Relaxed structures: amorphous As45Ge20Se35

A learned potential made each cell by melting and quenching, and DFT then relaxed it at 0 K.

A cell of the glass, with its volume free (As44Ge20Se34), relaxed in r2SCAN+rVV10:
98
Lattice="14.0449 0 0 0 14.0449 0 0 0 14.0449" pbc="T T T"
Se 11.918 7.872 0.009
Se 3.973 3.959 0.061
As 4.397 11.184 0.121
As 1.524 9.561 0.3
As 3.927 6.331 0.588
As 7.941 7.443 0.565
As 6.598 10.34 0.844
As 8.913 2.019 0.884
As 0.183 11.594 0.858
Ge 0.044 7.672 1.019
Ge 8.053 12.234 1.119
Se 3.934 13.383 1.074
As 7.056 0.432 1.375
As 10.926 0.705 1.438
Ge 6.037 6.529 1.833
As 3.473 9.636 1.842
As 0.085 1.977 2.193
Ge 1.979 12.614 2.204
Se 9.383 7.51 2.484
As 12.989 10.81 2.849
Se 6.57 4.46 2.87
Se 9.509 11.397 2.86
As 11.868 2.209 3.231
As 1.466 3.835 3.168
Se 13.701 7.248 3.31
Ge 9.837 13.693 3.38
As 1.121 0.327 3.638
Se 5.703 8.143 3.575
As 7.483 0.464 3.771
As 0.771 9.389 3.786
As 2.948 11.092 3.878
As 6.468 12.234 4.333
Ge 13.353 12.838 4.259
As 7.91 7.904 4.415
As 3.286 2.85 4.568
Ge 7.601 5.509 4.745
As 11.605 0.4 4.928
As 4.248 13.148 4.907
As 0.522 4.653 5.316
Se 9.833 4.797 5.349
Se 11.841 8.733 5.708
Se 2.877 4.904 5.775
Ge 14.004 9.703 6.054
As 2.146 1.378 6.265
Se 0.064 2.544 6.414
Se 14.015 12.058 6.434
As 8.876 1.351 6.55
As 7.474 12.169 6.601
Se 6.386 4.678 6.658
Se 5.032 9.134 6.788
As 6.616 0.44 6.961
Ge 8.498 3.716 6.984
As 3.664 12.378 7.234
Se 8.7 8.812 7.566
As 0.878 8.389 7.906
Ge 11.011 8.849 7.905
As 5.652 11.155 7.984
Se 3.384 2.293 8.208
Ge 11.653 4.702 8.224
Ge 3.324 8.493 8.382
Se 11.765 0.53 8.621
Ge 4.134 0.153 8.94
As 9.584 1.326 8.89
Se 11.733 10.873 8.926
Se 3.892 6.277 9.081
Se 9.461 3.861 9.254
As 6.516 0.705 9.408
As 11.386 7.018 9.522
As 0.821 10.334 9.491
Se 13.395 3.75 9.647
Se 7.534 6.58 9.784
Ge 8.044 8.964 9.978
As 7.802 12.725 10.083
Se 3.167 9.934 10.247
As 13.638 6.973 10.507
As 1.084 0.76 10.62
Ge 11.773 0.402 11.032
Se 5.793 3.763 10.969
Se 3.161 13.746 11.133
As 10.131 8.236 11.241
As 11.582 10.218 11.24
As 3.002 6.379 11.312
Se 13.637 13.031 11.449
As 13.837 9.215 11.482
Ge 12.662 2.7 11.642
As 3.546 3.92 11.729
Ge 9.422 13.815 11.728
Ge 6.624 5.827 11.817
Se 6.311 12.11 11.814
Se 8.569 1.842 12.552
Se 0.758 2.17 12.583
As 4.863 7.385 12.596
Ge 7.814 10.362 12.599
Ge 12.798 6.099 12.684
Se 11.299 4.231 12.822
Se 9.804 12.17 13.449
Se 8.18 5.261 13.546
Se 0.696 5.634 13.998

A cell of the glass, with its volume free (As46Ge20Se36), relaxed in r2SCAN+rVV10:
102
Lattice="14.0309 0 0 0 14.0309 0 0 0 14.0309" pbc="T T T"
Ge 0.402 12.929 0.119
Se 7.127 8.235 0.206
As 11.131 12.404 0.16
As 11.425 8.348 0.293
As 8.346 2.97 0.598
As 13.059 10.984 0.88
Se 1.334 7.998 0.972
Ge 13.251 6.907 1.149
Se 4.641 1.883 1.166
As 10.47 4.032 1.245
As 13.117 2.209 1.394
As 6.894 4.761 1.455
As 8.337 0.767 1.612
As 9.093 6.019 1.822
As 3.396 12.357 1.777
As 0.921 0.577 1.853
As 5.983 13.976 1.883
Ge 3.879 4.565 2.122
As 4.24 10.07 2.093
Se 11.526 1.031 2.806
As 1.923 10.609 2.811
Se 1.703 3.881 3.212
Se 8.398 9.208 3.332
Se 12.671 6.403 3.407
Se 5.397 7.036 3.427
Ge 13.464 14.016 3.723
As 6.853 3.934 3.797
As 8.213 1.821 3.891
As 10.873 11.728 3.894
As 8.923 5.31 4.191
As 10.681 9.291 4.157
Ge 0.709 5.673 4.331
Se 5.05 10.61 4.324
As 6.24 0.369 4.368
As 7.863 12.49 4.443
Ge 7.543 7.328 4.516
Se 13.173 11.827 4.629
Se 1.97 7.632 4.762
As 2.92 11.712 4.846
As 9.87 13.659 5.195
Se 13.631 1.64 5.448
Ge 4.109 6.834 5.465
Se 4.284 4.693 6.416
Se 0.054 4.826 6.48
Ge 10.273 8.722 6.605
Se 1.999 10.451 6.696
As 7.421 11.249 6.67
As 8.224 2.598 6.841
Se 7.235 7.698 6.832
Se 2.966 0.133 7.035
As 4.963 8.583 6.983
Se 12.748 8.701 7.118
As 10.209 5.711 7.176
Ge 0.66 0.761 7.33
As 10.587 3.212 7.29
Ge 9.002 0.311 7.456
Ge 12.609 6.389 7.496
Se 9.6 10.878 7.629
Se 6.964 13.194 7.984
Ge 2.654 12.13 8.304
As 3.029 5.486 8.434
Se 13.468 13.039 8.371
Se 0.57 2.509 8.972
As 4.67 7.312 9.074
As 7.545 2.557 9.246
Se 9.466 6.172 9.42
Se 4.55 11.308 9.507
As 10.451 0.521 9.55
As 4.291 1.721 9.596
As 6.502 4.788 9.622
As 9.982 2.95 9.702
Se 13.057 5.872 9.959
Se 1.124 9.076 9.955
Ge 3.486 9.231 10.129
As 1.062 12.746 10.083
As 4.153 4.14 10.249
Ge 1.961 1.148 10.329
As 11.262 7.563 10.316
Ge 1.432 6.688 10.486
Se 7.397 8.738 10.659
As 8.511 11.807 11.125
Se 11.994 10.5 11.208
Se 9.024 0.082 11.475
Se 5.371 1.024 11.634
As 6.821 4.947 12.094
As 8.667 3.367 12.225
Ge 8.047 7.094 12.332
Se 1.735 2.071 12.53
Se 3.875 9.084 12.491
Ge 6.2 9.584 12.537
Ge 10.511 6.848 12.595
As 12.639 13.523 12.56
As 10.112 10.69 12.674
As 10.853 4.439 12.814
Se 6.786 11.873 12.856
As 13.287 9.422 12.965
Se 12.294 1.746 13.166
Ge 1.64 6.428 13.151
Ge 3.613 0.803 13.253
As 2.767 12.46 13.428
Se 13.766 5.042 13.798
Se 3.662 5.329 13.872

A cell of the glass, with its volume free (As44Ge20Se34), relaxed in r2SCAN+rVV10:
98
Lattice="13.8084 0 0 0 13.8084 0 0 0 13.8084" pbc="T T T"
Se 12.532 2.071 0.327
As 8.815 3.448 0.345
Se 4.492 10.137 0.276
As 6.665 8.176 0.37
As 2.292 10.889 0.709
As 13.371 12.247 0.675
As 0.672 4.979 0.907
Se 8.555 6.723 0.875
Ge 10.652 0.806 1.134
Ge 5.364 2.096 1.07
As 10.978 12.204 1.222
Se 2.853 2.034 1.272
Se 5.226 13.449 1.255
As 11.097 5.173 1.449
As 8.014 9.831 1.62
As 12.988 8.443 1.999
As 4.966 7.505 2.135
As 12.868 3.557 2.235
Se 5.427 5.124 2.171
As 7.22 13.008 2.476
As 0.989 6.816 2.569
Ge 8.487 3.048 2.853
Ge 7.504 6.073 2.937
Se 2.217 10.119 3.018
As 11.17 7.086 3.071
As 6.413 10.801 3.247
Se 10.222 1.495 3.385
As 13.644 10.213 3.546
Ge 2.726 1.755 3.598
Se 6.394 2.56 4.004
Se 6.369 7.773 4.11
As 0.542 0.827 4.23
Se 9.067 4.918 4.287
As 13.13 6.237 4.322
Ge 6.37 0.237 4.503
Se 2.738 4.009 4.481
Se 4.004 0.119 4.85
Se 10.068 10.058 4.939
As 13.456 8.43 5.429
Ge 7.784 10.767 5.367
As 13.297 2.616 5.597
Se 1.963 8.027 5.757
As 11.226 13.121 5.763
As 0.939 13.269 6.317
As 1.824 3.078 6.476
As 7.156 12.828 6.531
Se 9.191 2.139 6.559
Ge 11.322 10.896 6.891
Se 10.313 7.013 7.134
Se 7.222 9.068 7.059
As 12.757 0.7 7.174
As 9.367 13.683 7.3
Se 4.17 5.813 7.396
As 3.753 11.047 7.454
Ge 1.866 9.478 7.647
Ge 12.672 6.354 7.695
As 1.834 5.166 7.848
As 13.695 10.996 7.841
As 2.414 0.507 8.108
Se 11.799 3.992 8.096
Ge 7.968 2.617 8.505
Se 5.885 1.446 8.632
As 5.47 9.721 8.668
Se 7.66 4.921 8.825
Ge 4.278 7.512 9.156
As 10.327 10.478 9.171
Ge 10.213 7.968 9.273
As 2.555 12.17 9.372
Se 2.038 8.196 9.625
Ge 0.884 1.819 9.732
As 2.39 3.807 9.859
As 12.341 2.807 10.036
Ge 5.14 4.274 9.951
Se 12.434 7.133 10.118
As 12.658 10.506 10.053
As 6.413 12.538 10.147
Se 9.064 1.749 10.415
Se 12.565 12.913 10.522
Se 8.457 7.495 10.742
Ge 6.793 1.059 10.951
Ge 8.987 4.985 10.964
Se 4.928 6.454 11.19
As 4.168 12.731 11.158
Ge 12.812 4.93 11.393
Se 1.402 5.105 11.572
Ge 4.512 10.212 11.589
Se 7.104 10.567 11.603
Se 1.299 1.182 12.043
As 0.571 12.71 12.051
As 5.49 2.807 12.207
As 7.05 4.546 12.772
Se 10.915 9.408 12.773
As 10.089 11.719 12.764
Se 1.321 9.117 13.08
As 12.611 6.169 13.569
As 7.819 11.638 13.695
Se 8.583 1.104 13.768
Ge 13.013 9.899 13.803

A cell of the glass, with its volume free (As46Ge20Se36), relaxed in r2SCAN+rVV10:
102
Lattice="14.059 0 0 0 14.059 0 0 0 14.059" pbc="T T T"
As 12.558 6.883 0.125
Ge 13.426 11.541 0.108
As 9.814 13.691 0.28
Se 2.263 0.211 0.399
Ge 2.133 9.094 0.396
Ge 9.241 5.032 0.531
Ge 5.964 9.65 0.636
Ge 0.564 5.572 0.664
As 10.753 1.888 0.802
As 5.945 13.568 0.768
Se 8.504 2.8 0.954
Se 8.144 10.622 1.022
As 3.384 2.174 1.305
Se 11.497 5.037 1.301
As 3.748 12.538 1.331
Se 11.887 10.092 1.457
Se 8.157 6.718 1.85
Se 5.406 1.237 2.287
As 10.748 13.068 2.556
Se 13.548 1.811 2.689
Se 0.015 12.467 2.712
As 5.879 8.723 2.917
As 2.049 9.131 2.931
As 1.357 5.142 2.972
Se 5.475 4.578 3.084
As 11.209 1.406 3.207
Se 3.835 7.537 3.152
Ge 7.827 11.276 3.31
Ge 13.208 10.312 3.44
As 0.297 7.411 3.465
Se 8.573 13.535 3.598
Ge 7.632 5.343 3.74
Se 5.435 11.016 3.67
As 1.687 13.529 4.142
As 13.638 3.746 4.151
Se 9.413 3.95 4.399
As 3.084 2.301 4.541
Se 11.176 7.32 4.867
As 4.445 4.283 5.259
As 8.072 9.719 5.27
Se 11.642 11.326 5.438
Se 2.508 11.904 5.743
As 0.113 0.498 5.804
Se 7.384 6.525 5.76
As 1.089 2.806 5.942
As 0.897 7.18 5.864
As 4.515 0.871 6.029
Ge 10.412 9.313 5.955
As 6.195 2.744 6.173
Ge 9.581 5.52 6.316
As 12.696 6.325 6.555
As 0.281 9.411 6.821
Se 7.841 11.509 6.828
Se 9.975 0.574 6.924
Se 4.151 8.526 6.897
Ge 10.083 12.282 7.057
Ge 1.729 13.504 7.369
As 4.637 6.351 7.677
As 3.213 1.253 8.095
Ge 2.299 9.236 8.276
As 12.565 2.468 8.416
As 12.893 8.018 8.356
As 10.581 8.908 8.367
Se 4.784 11.749 8.411
As 5.642 3.166 8.548
As 2.457 5.68 8.688
As 11.325 11.241 8.938
As 6.93 1.134 9.225
Se 7.132 8.594 9.221
As 12.528 0.136 9.348
As 10.063 0.52 9.345
As 7.431 4.721 9.3
Se 1.018 12.396 9.371
Ge 4.8 13.941 9.374
As 10.453 2.963 9.608
Se 0.09 3.643 9.708
As 5.929 6.618 9.789
As 2.99 11.017 9.824
Se 1.934 7.619 9.975
Se 3.257 4.459 10.598
Ge 10.06 11.497 11.082
Se 7.659 11.733 11.194
Ge 7.827 9.354 11.387
Se 3.953 13.652 11.546
As 7.569 1.484 11.587
As 12.782 0.627 11.738
Ge 7.232 3.976 11.666
Ge 13.077 4.02 11.834
Se 12.665 6.342 11.84
As 11.127 2.514 11.925
Ge 4.287 6.356 11.876
Se 10.154 9.243 11.934
Se 9.157 5.365 12.236
As 11.508 12.769 12.721
Ge 5.489 0.906 12.796
Se 0.403 9.632 12.89
Se 6.647 8.08 13.004
As 4.067 2.85 13.101
As 5.631 4.71 13.366
Se 0.548 3.496 13.572
As 3.948 10.695 13.653
Se 2.504 6.762 13.885

A cell of the glass, with its volume free (As44Ge20Se34), relaxed in r2SCAN+rVV10:
98
Lattice="13.8474 0 0 0 13.8474 0 0 0 13.8474" pbc="T T T"
As 5.834 12.832 0.015
Ge 13.61 1.088 0.077
Ge 0.055 5.793 0.195
As 2.079 8.607 0.426
Se 0.926 3.544 0.604
Se 10.841 9.548 0.846
Ge 11.019 11.892 0.828
Se 7.503 8.405 0.953
Se 2.171 12.425 0.965
Se 4.57 5.868 1.386
Se 9.129 13.167 1.461
As 4.258 1.798 1.686
Se 0.656 7.332 1.911
As 6.219 0.349 2.05
Ge 11.07 5.194 2.225
Ge 2.542 10.402 2.194
Se 9.689 3.289 2.282
As 6.552 4.799 2.324
As 12.494 0.873 2.383
As 5.011 10.452 2.422
Se 12.738 12.322 2.377
Ge 2.598 0.258 2.622
Ge 7.688 6.989 2.826
Ge 0.715 3.488 3.016
Se 10.035 7.044 3.288
As 5.686 12.451 3.749
As 0.598 1.19 3.833
Se 2.536 4.761 3.833
Se 12.825 4.961 3.809
Se 1.019 10.133 4.054
As 10.557 10.629 4.355
Se 3.749 7.389 4.477
As 7.323 1.925 4.616
Ge 5.124 9.319 4.591
Se 3.644 13.265 4.592
Ge 9.467 3.049 4.66
Ge 6.079 4.068 4.73
Se 7.311 8.333 4.815
As 3.788 3.05 4.947
Se 11.003 1.345 5.456
As 11.658 8.708 5.543
As 1.922 8.428 5.582
As 12.021 12.169 5.724
As 9.574 5.172 6.025
As 8.684 10.715 6.063
As 0.603 3.731 6.53
As 7.157 5.378 6.606
Ge 3.67 9.881 6.63
Ge 7.544 1.611 7.023
As 12.963 10.261 7.036
Se 2.425 11.841 7.15
As 9.806 8.786 7.25
As 2.974 3.484 7.284
Se 5.803 0.018 7.376
As 10.192 12.224 7.37
As 2.256 1.074 7.501
As 9.959 0.994 7.61
Se 0.049 5.892 7.567
As 10.446 4.008 8.016
As 0.024 1.919 8.166
As 6.746 3.609 8.273
Se 5.165 7.182 8.71
As 6.647 10.791 8.742
As 11.17 10.354 8.764
As 4.459 9.47 8.926
Ge 12.18 5.406 9.157
Se 1.262 8.876 9.277
Ge 1.334 11.329 9.25
Se 13.278 12.605 9.272
As 5.683 0.625 9.713
As 8.647 4.274 9.681
Ge 3.157 0.454 9.787
As 0.983 3.433 9.88
As 8.114 9.202 9.969
Se 11.744 7.5 10.371
As 8.96 1.972 10.56
Ge 6.346 7.669 10.707
As 6.143 12.227 10.729
As 11.468 1.729 10.821
Se 2.842 12.154 10.89
As 12.702 3.902 11.058
As 8.618 12.539 11.056
Ge 0.129 8.18 11.228
Se 1.998 1.844 11.376
Se 7.082 5.847 12.044
Se 1.229 6.198 12.002
Se 4.735 8.623 12.237
As 8.415 10.344 12.151
As 10.875 9.881 12.289
Se 5.778 2.65 12.39
Se 11.652 12.195 12.407
As 8.118 2.288 12.926
Se 0.426 9.832 12.952
As 4.358 0.855 13.22
Se 11.339 1.645 13.231
Ge 8.031 13.656 13.191
Ge 5.866 7.114 13.686
Se 11.537 5.723 13.792

A cell of the glass, with its volume free (As46Ge20Se36), relaxed in r2SCAN+rVV10:
102
Lattice="14.0169 0 0 0 14.0169 0 0 0 14.0169" pbc="T T T"
As 6.163 3.222 0.068
Se 9.877 1.191 0.368
As 8.285 10.833 0.352
As 12.659 8.163 0.699
Se 13.753 12.672 0.692
Se 0.018 4.946 0.785
Se 10.195 5.477 1.065
As 2.946 11.213 1.214
As 4.973 9.85 1.3
As 10.343 11.534 1.575
Ge 3.333 2.412 1.809
Se 1.331 1.166 2.017
Ge 12.288 6.125 2.007
As 6.573 11.604 2.017
Ge 5.15 5.69 2.141
As 10.547 9.156 2.204
Se 3.041 4.635 2.633
Se 4.941 1.24 3.071
Se 2.105 8.021 3.144
As 8.251 8.495 3.098
Ge 4.477 7.899 3.163
Se 6.912 4.602 3.346
As 8.559 0.186 3.411
Ge 2.388 10.395 3.55
Se 12.322 0.472 3.887
Se 13.952 3.88 3.928
As 9.679 12.037 3.86
Se 11.976 9.322 4.139
As 7.606 10.661 4.096
Ge 11.663 6.938 4.336
Se 0.511 11.547 4.314
Ge 5.577 2.987 4.572
Se 10.192 3.662 4.551
Ge 10.273 1.271 4.801
As 4.295 10.804 5.018
Ge 9.297 7.332 5.052
Ge 13.708 1.88 5.196
As 7.005 13.783 5.233
As 5.377 8.691 5.336
Se 1.855 1.022 5.362
Se 3.691 4.125 5.493
As 0.684 5.428 5.638
Ge 1.654 12.676 6.24
As 6.927 1.972 6.363
As 7.906 5.769 6.474
As 12.617 6.416 6.496
Ge 11.348 4.32 6.58
Se 9.566 9.006 6.778
As 8.503 12.866 6.976
Se 10.098 0.674 7.125
Se 13.423 13.306 7.162
As 12.846 2.541 7.427
As 4.559 6.998 7.389
Se 2.259 7.525 7.404
As 5.169 0.565 7.464
As 0.969 3.791 7.568
Se 4.458 4.115 7.792
As 7.763 7.842 7.913
Se 9.445 4.64 8.02
Se 0.312 9.904 8.21
Se 3.776 11.618 8.716
Ge 13.268 11.855 8.93
As 7.028 13.66 8.869
As 4.542 2.117 9.243
Se 10.94 11.644 9.249
As 6.077 11.377 9.316
Se 2.299 1.266 9.438
Se 0.244 4.988 9.566
Ge 1.604 6.974 9.628
As 9.22 7.126 9.804
As 5.213 7.547 9.823
As 12.121 7.7 9.905
Se 5.897 5.249 10.242
Ge 2.801 13.121 10.326
As 0.232 8.871 10.372
Se 10.967 1.127 10.522
As 13.249 1.383 10.528
Ge 11.007 9.754 10.661
Se 8.709 9.266 10.913
As 0.362 12.789 10.948
Ge 7.916 5.738 11.376
As 3.321 7.126 11.352
Se 9.017 3.653 11.762
As 11.812 6.116 11.844
As 3.129 9.592 11.835
Ge 5.943 11.687 11.801
As 7.039 2.279 11.933
Se 4.26 13.346 12.208
As 8.224 12.463 12.492
As 5.424 9.449 12.801
Se 11.702 10.527 12.802
Ge 0.033 11.137 12.835
Ge 11.398 14.014 12.803
Se 13.252 1.856 12.941
As 13.94 6.622 13.089
Se 3.91 2.518 13.544
Se 7.466 6.749 13.506
As 10.56 7.407 13.613
As 7.691 0.552 13.726
As 5.38 5.545 13.675
As 1.097 0.391 13.786
As 1.702 9.523 13.872
